Relaxed surfaces of Co2NiPt3 (C2/m)

Miller indices refer to the conventional cell with roughly a = 9.3 Å, b = 5.3 Å, c = 8.0 Å, beta = 125.7°. A slab's termination, or an adsorbate's site, needn't be the most stable one. Unless it was free, the lattice is the bulk crystal's, which may come from another functional.

A (001) slab (8 Co, 4 Ni and 12 Pt atoms, net moment 24 μB), relaxed in r2SCAN:
24
Lattice="5.3462 0 0 -2.6731 4.6563 0 0 0 24.8696" pbc="T T F"
Pt 1.344 0.79 7.131
Pt 4.002 0.79 7.131
Pt 0 3.117 7.131
Co 2.673 3.119 7.234
Co 0 0.009 9.208
Ni -1.324 2.33 9.195
Ni 1.324 2.33 9.195
Co 0 4.633 9.183
Pt 2.673 1.514 11.214
Co 0 1.508 11.255
Pt -1.326 3.824 11.288
Pt 1.326 3.824 11.288
Pt 1.326 0.794 13.582
Pt 4.02 0.794 13.582
Co 0 3.11 13.614
Pt 2.673 3.104 13.655
Ni 1.324 2.288 15.675
Ni 4.022 2.288 15.675
Co 0 4.609 15.661
Co 2.673 4.641 15.686
Co 2.673 1.499 17.636
Pt 0 1.501 17.739
Pt -1.344 3.827 17.739
Pt 1.344 3.827 17.739
